Relaxed structures: amorphous SiO2/HfO2 with an oxide layer of 75% Ge and 25% Ga

Each slab has the added oxide between SiO2 below and HfO2 above. Learned potentials melted, quenched and relaxed it. DFT then relaxed only its middle, for up to 12 steps.

A slab (Ga2Ge6Hf24O111Si24), relaxed in r2SCAN:
167
Lattice="10.5 0 0 0 10.5 0 0 0 29" pbc="T T F"
O 8.393 4.509 5.095
O 8.244 7.063 5.085
O 7.973 9.884 5.17
O 0.347 5.81 5.306
O 7.394 2.097 5.438
O 5.726 4.216 5.57
O 3.001 4.612 5.599
Si 9.213 5.822 5.622
O 9.852 1.128 5.774
Si 8.248 0.815 5.946
Si 7.237 3.66 5.874
Si 8.273 8.459 5.927
O 0.649 3.451 6.017
Si 1.443 4.853 6.11
O 4.195 2.248 6.207
Si 4.308 3.884 6.294
O 9.821 8.393 6.363
Si 0.405 1.994 6.654
O 1.873 1.411 6.904
O 9.158 5.789 7.248
O 1.326 9.439 7.173
Si 3.43 1.327 7.294
O 7.431 8.527 7.342
O 3.8 10.243 7.399
O 7.784 0.582 7.5
O 7.485 3.846 7.487
O 1.698 5.361 7.64
Si 0.031 8.687 7.766
O 4.382 4.26 7.898
O 10.147 2.132 8.049
O 3.086 7.684 7.961
Si 2.68 9.255 8.021
Si 8.338 4.94 8.345
Si 7.905 9.722 8.381
Si 1.965 6.646 8.579
O 0.535 7.417 8.636
O 9.495 9.501 8.71
O 3.798 1.893 8.766
Si 4.39 3.304 9.24
O 9.508 4.379 9.278
O 7.314 5.718 9.325
Si 9.896 2.835 9.491
O 2.462 9.574 9.615
O 5.907 2.942 9.676
O 7.097 9.833 9.743
O 2.488 6.128 9.992
O 8.549 2.175 10.124
O 3.301 3.645 10.437
O 0.659 2.911 10.48
O 4.74 10.352 10.619
Si 7.106 2.619 10.73
O 5.078 5.405 10.653
Si 6.703 5.477 10.807
Si 3.158 10.332 10.876
O 2.485 1.251 10.97
Si 6.275 10.319 11.048
Si 3.634 6.002 11.122
Si 2.104 2.764 11.201
O 7.227 4.072 11.477
O 6.679 1.307 11.578
O 4.051 7.503 11.599
O 7.169 6.702 11.729
O 6.562 9.271 12.231
O 2.855 5.375 12.421
O 2.887 9.802 12.392
O 1.302 7.601 12.615
O 2.038 3.081 12.778
Si 7.152 7.888 12.799
Ge 2.939 8.136 12.815
Ga 1.093 5.9 13.085
O 9.914 5.258 13.186
O 8.701 8.163 13.273
O 8.661 2.962 14.036
O 8.755 0.182 14.056
Hf 3.238 4.027 14.136
O 6.299 7.475 14.095
O 4.776 5.269 14.227
O 4.303 2.317 14.359
O 3.656 7.736 14.357
Si 9.284 9.165 14.37
Ge 9.196 4.569 14.585
O 0.385 9.169 14.588
Si 4.959 6.798 14.715
O 1.708 5.368 14.775
Ge 9.356 1.608 14.866
O 0.526 1.351 15.394
O 2.939 10.389 15.381
Ge 4.27 1.02 15.452
O 8.259 5.695 15.541
O 5.699 0.003 15.55
Ge 1.243 10.242 15.696
O 8.55 8.828 15.827
O 10.143 3.898 15.985
O 2.888 3.808 16.298
O 5.12 6.819 16.311
O 8.531 1.473 16.45
Hf 1.18 5.125 16.706
Hf 7.25 10.291 16.66
Hf 8.449 7.044 17.013
O 10.495 6.735 17.106
O 4.339 1.62 17.15
O 1.009 9.565 17.264
Ge 3.956 3.288 17.626
Hf 9.397 2.897 17.832
O 6.722 8.659 17.759
O 5.206 4.501 17.877
Hf 4.264 6.632 18.068
O 2.467 5.806 18.161
O 3.619 8.47 18.243
O 6.549 0.682 18.318
O 0.434 4.107 18.405
O 7.771 3.457 18.637
O 7.538 6.26 18.616
O 9.198 8.34 18.572
Hf 0.622 8.287 18.724
Hf 4.609 10.11 18.69
O 9.379 1.516 19.137
O 3.066 3.307 19.096
O 3.087 0.54 19.265
Hf 6.421 4.724 19.593
Hf 7.406 8.346 19.703
Hf 7.459 1.545 19.894
Hf 1.767 4.516 19.933
O 4.913 6.158 19.884
O 5.788 2.85 20.083
O 0.848 6.588 20.098
O 0.646 9.892 20.081
Ga 1.701 0.99 20.245
O 5.484 9.476 20.315
O 8.084 10.078 20.338
O 1.032 2.666 20.58
O 6.82 7.064 21.162
O 9.079 8.057 21.291
O 8.481 4.015 21.452
O 3.389 4.553 21.637
O 6.02 1.172 21.746
Hf 9.814 10.084 21.711
O 3.406 1.174 21.797
O 8.727 1.276 21.774
O 5.917 4.619 21.755
O 3.457 8.024 21.761
O 0.635 4.646 21.98
Hf 10.465 6.643 21.962
Hf 4.897 2.9 22.132
Hf 10.065 2.844 22.239
Hf 5.003 6.434 22.162
O 0.707 0.988 22.304
O 0.728 8.591 22.51
Hf 4.803 10.113 22.475
Hf 7.578 7.855 22.834
O 5.602 8.382 22.964
Hf 7.489 4.547 23.158
O 8.882 6.279 23.17
Hf 7.357 1.234 23.311
Hf 2.183 4.649 23.282
O 8.317 9.755 23.273
Hf 2.282 1.37 23.443
Hf 2.423 7.996 23.419
O 6.25 2.986 23.641
O 3.53 2.97 23.673
O 6.452 6.221 23.66
O 3.608 6.262 23.681
O 1.153 6.405 23.723
O 8.726 2.903 23.792
O 1.052 2.979 23.845
O 2.984 9.951 23.868
O 5.74 0.29 24.05

A slab (Ga2Ge6Hf24O111Si24), relaxed in r2SCAN:
167
Lattice="10.5 0 0 0 10.5 0 0 0 29" pbc="T T F"
O 4.413 2.258 5.241
O 3.94 5.146 5.291
O 2.058 3.404 5.429
O 4.41 7.723 5.545
O 5.436 10.142 5.632
O 2.868 0.084 5.701
O 1.858 6.798 5.7
O 9.622 7.086 5.749
Si 3.628 3.621 5.774
O 0.536 1.276 5.938
O 7.02 7.79 5.906
Si 4.308 0.776 5.989
Si 3.434 6.524 6.027
O 0.703 9.109 6.119
Si 5.616 8.594 6.196
O 10.113 3.799 6.27
Si 0.883 2.815 6.359
O 7.891 5.193 6.379
Si 0.564 7.515 6.377
Si 1.424 10.497 6.438
Si 8.194 6.815 6.5
Si 8.693 3.921 7.044
O 8.135 2.381 7.091
O 3.928 3.719 7.363
O 4.317 1.161 7.581
O 3.536 6.479 7.637
O 5.439 8.671 7.813
O 1.507 2.741 7.875
O 0.491 7.145 7.973
O 1.609 0.13 8.06
O 6.822 0.281 8.109
O 8.406 7.182 8.081
Si 4.563 2.6 8.318
Si 7.302 1.797 8.375
O 6.127 2.892 8.416
O 8.848 4.271 8.604
Si 1.221 1.483 8.862
Si 9.74 7.282 9.019
Si 6.03 9.64 8.963
Si 3.219 6.718 9.193
O 10.24 1.399 9.391
O 6.954 5.84 9.637
O 2.467 8.106 9.633
O 3.965 3.005 9.747
O 4.908 0.03 9.808
O 9.687 8.635 9.848
O 7.898 1.797 9.911
Si 8.365 5.134 9.892
O 2.323 5.534 9.907
O 4.645 6.8 9.934
O 6.687 8.575 9.996
O 2.286 1.141 10.118
O 9.67 6.087 10.072
Si 6.155 7.069 10.383
Si 9.272 1.389 10.693
Si 3.644 0.456 10.786
Si 2.361 8.442 11.239
O 8.27 4.581 11.446
Si 9.866 9.021 11.419
Ge 4.235 3.183 11.462
Si 2.171 5.537 11.54
O 9.151 10.475 11.482
O 0.958 9.114 11.631
O 3.415 9.583 11.619
O 9.925 2.388 11.767
O 5.795 3.659 11.918
O 6.351 6.836 11.949
O 4.086 1.516 11.956
O 2.652 7.026 11.998
O 3.035 4.292 12.122
Ga 9.889 4.075 12.236
O 0.666 5.396 12.19
Ga 6.604 5.137 12.478
O 9.37 7.93 12.51
O 9.607 4.6 14.025
Hf 10.002 6.743 13.962
O 6.661 5.231 14.25
O 1.304 7.504 14.272
O 9.311 1.965 15.004
O 1.326 3.242 14.977
O 8.432 7.009 15.098
O 4.17 2.994 15.339
Ge 10.11 3.478 15.312
Si 7.005 6.307 15.376
O 5.884 7.515 15.593
Ge 1.997 6.863 15.726
O 6.959 0.728 15.799
Hf 5.063 1.352 15.926
Ge 2.717 3.741 15.875
O 3.115 5.465 15.862
O 3.625 0.162 16.135
Ge 8.619 0.875 16.187
O 0.415 6.251 16.245
O 3.261 7.974 16.222
O 9.682 10.024 16.499
O 6.917 5.37 16.715
Si 4.795 7.884 16.7
O 9.751 3.996 16.889
O 2.518 3.694 17.649
O 5.078 9.164 17.689
O 8.938 1.455 17.893
O 4.921 1.583 17.878
O 4.934 6.779 17.949
O 1.711 1.257 18.023
O 1.7 9.219 18.033
Hf 10.287 5.477 18.131
O 8.638 6.727 18.123
Hf 3.381 10.472 18.146
Hf 0.119 0.025 18.204
O 1.784 6.31 18.335
Ge 7.052 5.446 18.441
Hf 3.585 5.277 18.552
O 5.567 4.381 18.746
O 8.29 4.373 19.041
O 0.216 3.829 19.393
Hf 1.796 2.643 19.519
Hf 5.159 2.58 19.611
Hf 8.874 2.579 19.567
Hf 1.706 7.885 19.597
Hf 5.263 8.107 19.611
O 10.248 9.11 19.571
Hf 8.625 7.965 19.683
O 7.001 9.076 19.704
O 3.502 9.097 19.757
O 6.816 6.502 19.944
O 0.019 1.306 20.024
O 3.508 1.268 19.995
O 6.996 1.818 20.02
O 3.417 3.846 19.958
O 3.529 6.595 20.115
O 10.441 6.611 20.072
O 1.722 2.488 21.713
O 5.223 2.486 21.711
O 8.724 2.486 21.711
O 1.722 7.739 21.721
O 5.222 7.737 21.715
O 8.727 7.736 21.718
O 1.725 5.213 21.913
O 5.223 5.212 21.912
O 8.726 5.211 21.911
O 1.725 10.461 21.91
O 5.225 10.46 21.908
O 8.729 10.459 21.91
Hf 3.475 1.075 22.196
Hf 6.978 1.074 22.195
Hf 10.476 1.075 22.197
Hf 3.474 6.327 22.204
Hf 6.976 6.325 22.202
Hf 10.475 6.327 22.205
Hf 1.724 3.739 23.299
Hf 5.224 3.737 23.297
Hf 8.725 3.737 23.297
Hf 1.725 8.992 23.303
Hf 5.226 8.99 23.299
Hf 8.727 8.989 23.301
O 3.477 2.444 23.667
O 6.975 2.445 23.665
O 10.472 2.443 23.67
O 3.474 4.885 23.727
O 6.975 4.885 23.725
O 10.475 4.884 23.727
O 3.48 7.696 23.675
O 6.972 7.697 23.67
O 10.473 7.694 23.679
O 3.474 10.138 23.723
O 6.977 10.137 23.722
O 10.477 10.136 23.726

A slab (Ga2Ge6Hf24O111Si24), relaxed in r2SCAN:
167
Lattice="10.5 0 0 0 10.5 0 0 0 29" pbc="T T F"
O 0.461 9.756 5.184
O 0.655 1.933 5.29
O 9.621 7.134 5.379
O 3.019 0.403 5.617
O 9.746 4.379 5.683
Si 1.363 0.512 5.793
Si 9.87 8.713 5.878
O 8.379 9.39 5.867
Si 10.28 2.947 6.274
Si 9.252 5.818 6.327
O 5.738 10.232 6.297
O 7.651 5.815 6.732
O 3.642 8.702 6.735
Si 4.124 10.233 6.674
O 8.962 2.128 6.812
O 4.944 6.432 6.811
Si 7.14 9.61 6.925
O 2.16 6.698 7.274
O 0.056 8.493 7.33
O 1.25 0.537 7.41
Si 3.674 7.267 7.446
Si 6.43 6.566 7.525
O 0.745 3.134 7.59
O 6.796 8.162 7.588
O 10.139 5.967 7.683
Si 0.728 7.141 7.926
O 7.773 0.113 8.038
O 4.055 0.388 8.168
Si 8.644 1.46 8.264
Si 0.999 1.764 8.446
O 6.143 5.999 9.047
O 3.961 7.389 9.041
O 10.065 1.283 9.066
O 7.899 2.611 9.192
O 2.225 1.813 9.46
O 1.066 7.356 9.487
Si 3.196 0.503 9.552
O 2.213 9.737 9.866
Si 4.877 6.409 9.984
O 3.927 5.229 10.521
Si 1.444 8.488 10.564
O 4.201 0.8 10.758
Si 8.263 2.874 10.761
O 9.659 3.723 11.061
O 5.563 7.11 11.244
O 0.005 8.826 11.234
O 8.516 1.363 11.312
O 1.923 3.879 11.54
O 6.037 9.64 11.502
O 7.021 3.473 11.623
O 2.424 7.934 11.751
Si 3.372 4.566 11.904
O 8.004 8.056 11.938
Si 4.977 0.221 12.044
Si 0.444 3.526 12.086
Si 6.393 8.188 12.074
O 0.402 1.893 12.417
O 4.49 3.491 12.366
Si 9.437 8.656 12.416
Si 9.428 1.164 12.605
O 5.816 1.361 12.798
Si 5.959 2.974 12.768
O 9.268 10.129 13.042
O 3.207 5.62 13.099
O 3.958 10.007 13.074
O 0.201 4.572 13.346
Ge 2.789 8.732 13.254
O 9.892 7.582 13.588
O 5.799 8.059 13.593
O 1.373 9.712 13.631
O 8.833 2.098 13.786
O 7.26 5.98 13.961
O 6.437 3.418 14.259
Ge 8.707 6.786 14.579
O 3.072 7.758 14.691
O 2.521 1.629 14.808
Si 6.303 7.094 14.791
Ga 3.464 5.684 14.878
Ge 1.417 0.272 15
Ge 0.4 4.735 15.079
Si 9.47 2.052 15.267
O 10.258 0.636 15.432
O 3.99 3.963 15.393
O 7.613 7.807 15.532
O 0.138 3.115 15.59
O 9.478 5.656 15.691
O 5.131 6.399 15.7
O 1.768 5.525 15.818
Ge 6.54 2.947 15.928
Ge 3.525 2.445 15.998
O 8.162 2.24 16.178
O 5.207 1.766 16.285
Ga 3.484 8.64 16.309
O 5.102 9.383 16.344
O 2.057 9.902 16.374
O 6.562 4.153 17.205
O 2.877 2.14 17.616
O 3.345 7.367 17.715
Hf 5.528 0.058 17.875
O 0.093 4.488 17.905
O 0.034 6.984 17.935
O 7.324 9.497 17.861
O 3.487 4.709 17.969
Hf 5.247 5.697 18.045
O 7.094 6.657 17.996
O 10.444 9.696 18.024
O 10.443 1.673 18.059
Hf 8.929 5.723 18.102
O 7.03 1.464 18.173
Hf 1.725 5.687 18.229
Hf 1.635 0.367 18.327
O 3.556 10.148 18.358
Hf 8.793 0.327 18.462
O 8.571 4.152 19.324
Hf 3.488 3.126 19.439
Hf 10.482 3.086 19.438
Hf 7.098 8.189 19.421
Hf 6.891 2.934 19.482
O 5.357 4.256 19.51
Hf 0.027 8.292 19.491
Hf 3.556 8.455 19.526
O 5.454 9.361 19.593
O 1.745 4.223 19.716
O 5.093 1.737 19.834
O 5.155 6.885 19.766
O 1.716 9.432 19.794
O 1.801 1.697 19.916
O 8.846 6.831 19.867
O 1.811 6.912 19.879
O 8.766 9.402 19.906
O 8.773 1.693 19.996
O 0.002 2.798 21.578
O 3.5 2.799 21.575
O 7.001 2.8 21.575
O 3.503 8.049 21.573
O 0.005 8.05 21.571
O 7.005 8.051 21.572
O 0.002 0.271 21.771
O 3.502 0.272 21.768
O 7.004 0.274 21.769
O -0.001 5.522 21.772
O 3.503 5.523 21.77
O 7 5.522 21.77
Hf 1.751 1.386 22.059
Hf 5.253 1.387 22.057
Hf 8.754 1.387 22.06
Hf 1.751 6.636 22.055
Hf 5.252 6.638 22.056
Hf 8.75 6.636 22.058
Hf 0.001 4.05 23.161
Hf 3.501 4.05 23.16
Hf 6.999 4.05 23.159
Hf 0.002 9.298 23.159
Hf 3.502 9.3 23.157
Hf 7.003 9.301 23.157
O 1.752 2.754 23.532
O 5.251 2.754 23.53
O 8.753 2.755 23.532
O 1.751 8.004 23.526
O 5.254 8.006 23.527
O 8.752 8.005 23.528
O 1.751 5.196 23.583
O 5.251 5.196 23.584
O 8.748 5.196 23.586
O 1.752 10.445 23.585
O 5.251 10.446 23.582
O 8.751 10.447 23.587

A slab (Ga2Ge6Hf24O111Si24), relaxed in r2SCAN:
167
Lattice="10.5 0 0 0 10.5 0 0 0 29" pbc="T T F"
O 3.448 8.718 5.237
O 0.634 7.739 5.392
O 6.03 9.548 5.367
O 8.596 8.468 5.726
O 4.009 0.845 5.834
Si 4.506 9.771 5.949
O 7.993 0.663 5.999
Si 2.166 7.961 5.963
O 9.42 3.087 6.117
Si 7.485 9.611 6.14
O 9.349 5.873 6.209
O 2.666 6.396 6.189
O 3.148 3.468 6.301
Si 9.773 7.464 6.282
O 10.472 0.589 6.383
Si 9.185 1.55 6.677
Si 3.411 1.947 6.896
Si 9.834 4.478 6.922
Si 2.521 4.906 6.897
O 0.948 4.583 7.071
O 1.863 9.152 7.078
Si 1.078 0.036 7.439
O 4.611 9.432 7.546
O 2.069 1.305 7.554
O 7.209 9.273 7.703
O 10.144 7.732 7.858
O 4.399 2.02 8.194
O 8.902 1.745 8.277
O 3.348 5.159 8.255
O 9.188 4.302 8.411
Si 5.838 8.989 8.501
O 0.243 10.16 8.779
O 5.655 7.423 8.889
Si 9.904 8.667 9.182
Si 9.212 2.936 9.3
O 8.309 8.237 9.735
Si 4.215 2.184 9.816
Si 2.985 4.979 9.825
O 5.849 9.869 9.848
O 7.444 5.733 9.938
Si 6.968 7.252 10.001
O 3.181 3.396 10.137
O 1.428 5.39 10.101
O 0.029 2.628 10.188
O 3.687 0.735 10.371
O 8.071 3.221 10.377
O 0.243 8.201 10.468
O 5.571 2.52 10.652
O 3.95 5.93 10.722
Si 4.649 10.055 10.922
Si 7.992 4.696 11.042
O 3.868 8.631 11.12
O 9.485 5.217 11.439
O 6.126 7.388 11.415
Si 0.619 5.306 11.519
Si 4.499 7.188 11.583
Si 0.412 2.542 11.771
O 1.371 1.27 11.952
Si 0.387 8.095 12.074
Si 6.063 2.966 12.15
O 1.149 3.937 12.194
O 6.859 4.417 12.171
O 5.334 10.474 12.321
O 1.002 6.623 12.379
O 1.41 9.243 12.546
O 7.105 1.911 12.81
O 9.734 2.326 12.84
O 9.458 8.229 12.783
O 4.684 3.183 12.982
Si 1.667 0.217 13.115
O 4.027 6.847 13.127
O 3.185 0.518 13.509
Si 4.685 0.07 13.806
O 7.482 9.627 13.899
O 7.36 6.751 14.14
Ge 8.376 8.157 14.136
Ge 7.301 0.842 14.177
Ga 4.062 3.934 14.429
O 0.833 0.438 14.538
O 4.741 9.149 14.513
Ga 10.091 1.931 14.562
Ge 3.706 7.782 14.586
O 5.624 0.98 14.794
O 2.416 4.533 14.752
O 2.099 8.42 14.993
O 8.577 1.232 15.272
O 0.024 3.357 15.634
O 9.425 8.063 15.609
Hf 6.513 5.883 15.724
O 5.12 4.315 15.809
O 4.519 6.972 15.878
O 3.071 0.664 16.1
Ge 1.919 9.839 16.072
Ge 1.549 4.069 16.176
O 8.042 4.858 16.429
O 6.929 7.617 16.7
Ge 8.597 7.8 17.131
O 2.677 3.151 17.209
O 0.731 5.186 17.309
O 0.639 9.937 17.312
O 2.964 9.024 17.441
Hf 4.3 0.643 17.65
Hf 9.403 4.067 17.643
O 8.286 2.25 17.656
O 5.356 2.358 17.808
O 5.739 5.78 17.83
O 3.204 5.93 17.811
O 5.475 9.533 17.795
O 0.241 2.376 17.947
Hf 4.483 7.601 17.937
Hf 4.378 4.216 17.977
O 8.539 9.31 18.057
Hf 9.597 0.705 18.153
O 8.81 6.541 18.37
O 2.898 0.773 19.042
Hf 6.96 2.393 19.194
Hf 1.748 2.52 19.236
Hf 1.739 5.88 19.205
Hf 1.794 9.277 19.19
O 8.214 4.116 19.314
Hf 7.117 5.797 19.295
Hf 6.871 9.604 19.282
O 3.019 4.091 19.533
O 3.207 7.77 19.54
O 8.162 0.706 19.594
O 0.618 7.657 19.583
O 6.047 7.673 19.605
O 0.419 0.521 19.716
O 5.66 0.688 19.715
O 5.721 4.148 19.691
O 0.459 4.257 19.703
O 1.641 5.912 21.346
O 6.89 5.916 21.349
O 1.638 2.424 21.351
O 6.888 2.414 21.352
O 1.64 9.415 21.35
O 6.891 9.41 21.351
O 4.363 2.413 21.545
O 9.611 2.418 21.542
O 4.365 5.913 21.542
O 9.614 5.916 21.539
O 4.364 9.412 21.542
O 9.616 9.418 21.544
Hf 0.229 0.669 21.835
Hf 5.479 0.663 21.835
Hf 0.231 4.167 21.832
Hf 5.48 4.165 21.834
Hf 0.232 7.664 21.83
Hf 5.483 7.662 21.835
Hf 2.894 2.415 22.933
Hf 8.145 2.415 22.935
Hf 2.896 5.912 22.93
Hf 8.148 5.913 22.932
Hf 2.896 9.412 22.933
Hf 8.146 9.413 22.934
O 1.602 0.67 23.304
O 6.851 0.664 23.305
O 1.603 4.17 23.308
O 6.854 4.167 23.305
O 1.604 7.664 23.302
O 6.855 7.665 23.308
O 4.042 0.661 23.358
O 9.293 0.666 23.36
O 4.045 4.163 23.358
O 9.295 4.165 23.358
O 4.045 7.662 23.359
O 9.296 7.663 23.355

A slab (Ga2Ge6Hf24O111Si24), relaxed in r2SCAN:
167
Lattice="10.5 0 0 0 10.5 0 0 0 29" pbc="T T F"
O 0.962 0.732 5.315
O 6.463 9.793 5.262
O 8.982 10.395 5.323
O 3.79 0.089 5.543
O 8.366 7.775 5.5
O 9.45 2.54 5.564
O 7.145 3.904 5.643
Si 7.912 9.303 5.841
Si 9.97 1.032 5.923
O 9.337 5.275 5.873
O 4.889 5.607 5.946
O 4.597 8.189 5.99
Si 5.062 9.721 6.1
Si 2.286 0.317 6.179
O 4.737 3.018 6.186
Si 8.681 3.822 6.21
Si 5.747 4.28 6.377
Si 9.066 6.73 6.554
Si 4.341 6.861 6.851
O 0.046 7.358 6.885
O 1.889 9.407 6.891
O 2.49 1.681 7.053
O 2.732 6.909 7.196
Si 3.699 2.698 7.375
Si 1.471 7.931 7.448
O 9.979 0.842 7.539
O 7.829 9.237 7.474
O 5.452 10.163 7.639
O 8.748 3.639 7.83
O 8.011 6.479 7.814
O 3.157 4.156 7.916
O 6.177 4.528 7.928
O 5.326 6.929 8.16
Si 6.609 5.971 8.535
Si 6.807 9.943 8.529
O 4.516 2.015 8.594
O 0.675 4.201 8.555
O 7.76 0.672 9.036
O 1.361 8.198 9.019
Si 9.393 0.761 9.052
Si 9.726 3.679 9.09
Si 2.156 4.099 9.194
O 9.791 2.187 9.75
O 10.008 9.959 9.831
O 6.173 9.353 9.918
O 2.515 2.711 10.028
Si 3.933 1.867 10.078
O 9.147 4.809 10.074
O 6.69 6.186 10.146
O 2.307 5.326 10.229
Si 0.386 8.632 10.21
O 3.851 0.287 10.378
O 10.038 7.293 10.517
Si 4.888 9.624 10.879
O 3.921 8.323 10.999
O 4.971 2.446 11.153
Si 9.617 5.892 11.185
O 1.325 8.922 11.491
O 4.476 4.997 11.558
Si 2.911 5.305 11.735
Si 6.893 5.887 11.742
O 6.83 4.269 11.881
Si 5.336 3.698 12.091
O 0.189 5.076 12.053
O 8.396 6.301 12.141
Si 2.69 8.288 12.072
O 5.385 9.996 12.391
O 2.541 6.708 12.467
O 2.452 4.077 12.713
O 6.027 6.678 12.915
Ge 0.813 4.011 13.285
O 0.311 2.346 13.435
O 3.094 9.16 13.366
O 5.151 3.403 13.62
Si 4.531 9.809 13.783
O 0.396 7.857 14.292
Ge 6.252 7.297 14.546
O 4.311 0.649 14.617
O 8.423 2.08 14.743
O 0.553 4.925 14.738
O 5.288 8.731 14.741
Ge 10.143 1.687 14.934
Ga 4.403 2.41 14.897
O 7.892 7.729 14.94
Ge 1.171 6.515 15.073
O 10.111 10.468 15.266
O 2.804 6.546 15.601
Hf 9.529 8.574 15.569
O 3.26 3.55 15.695
O 5.599 6.219 15.846
Ga 3.973 5.18 15.87
Ge 7.312 1.608 15.965
O 5.927 2.692 16.061
O 0.394 2.618 16.184
O 6.902 10.448 16.206
O 0.126 6.911 16.532
O 7.805 2.086 17.611
O 9.591 8.87 17.647
O 2.372 0.357 17.679
O 7.05 8.14 17.724
O 4.469 4.806 17.792
Hf 5.846 9.869 17.814
O 6.985 4.855 17.907
O 9.757 4.886 17.939
O 4.522 8.269 17.853
O 4.992 1.236 18.047
Hf 0.478 3.214 18.033
Hf 5.848 6.562 18.099
Hf 5.948 3.102 18.159
Ge 0.406 6.448 18.224
O 10.271 1.277 18.292
O 1.654 5.211 18.433
Hf 0.736 9.99 18.412
O 1.502 7.907 18.587
O 2.184 2.856 19.091
O 7.304 10.212 19.217
Hf 3.322 1.124 19.264
Hf 8.385 8.409 19.292
Hf 8.582 1.37 19.405
Hf 3.289 4.609 19.419
Hf 8.349 4.818 19.409
Hf 3.28 8.401 19.447
O 7.267 3.045 19.747
O 7.237 6.618 19.672
O 9.841 6.712 19.681
O 4.594 3.088 19.834
O 4.314 6.516 19.786
O 4.61 9.954 19.824
O 9.822 3.165 19.85
O 9.751 9.979 19.941
O 2.042 10.057 19.972
O 3.402 1.31 21.523
O 8.655 1.316 21.509
O 3.402 4.799 21.53
O 8.655 4.811 21.509
O 3.405 8.298 21.523
O 8.657 8.309 21.506
O 0.68 1.312 21.719
O 5.925 1.312 21.707
O 0.68 4.81 21.722
O 5.927 4.81 21.712
O 0.683 8.312 21.714
O 5.929 8.308 21.703
Hf 4.808 3.06 22.009
Hf 10.064 3.062 22.001
Hf 4.81 6.558 22.008
Hf 10.066 6.562 21.997
Hf 4.812 10.058 22
Hf 10.067 10.062 21.998
Hf 2.147 1.308 23.11
Hf 7.396 1.312 23.092
Hf 2.145 4.807 23.114
Hf 7.399 4.812 23.094
Hf 2.147 8.307 23.108
Hf 7.398 8.311 23.089
O 0.995 3.059 23.538
O 3.438 3.052 23.487
O 6.247 3.061 23.528
O 8.686 3.065 23.466
O 0.995 6.562 23.534
O 3.438 6.556 23.482
O 6.247 6.565 23.528
O 8.687 6.565 23.461
O 0.996 10.059 23.535
O 3.439 10.053 23.471
O 6.247 10.062 23.522
O 8.686 10.062 23.459
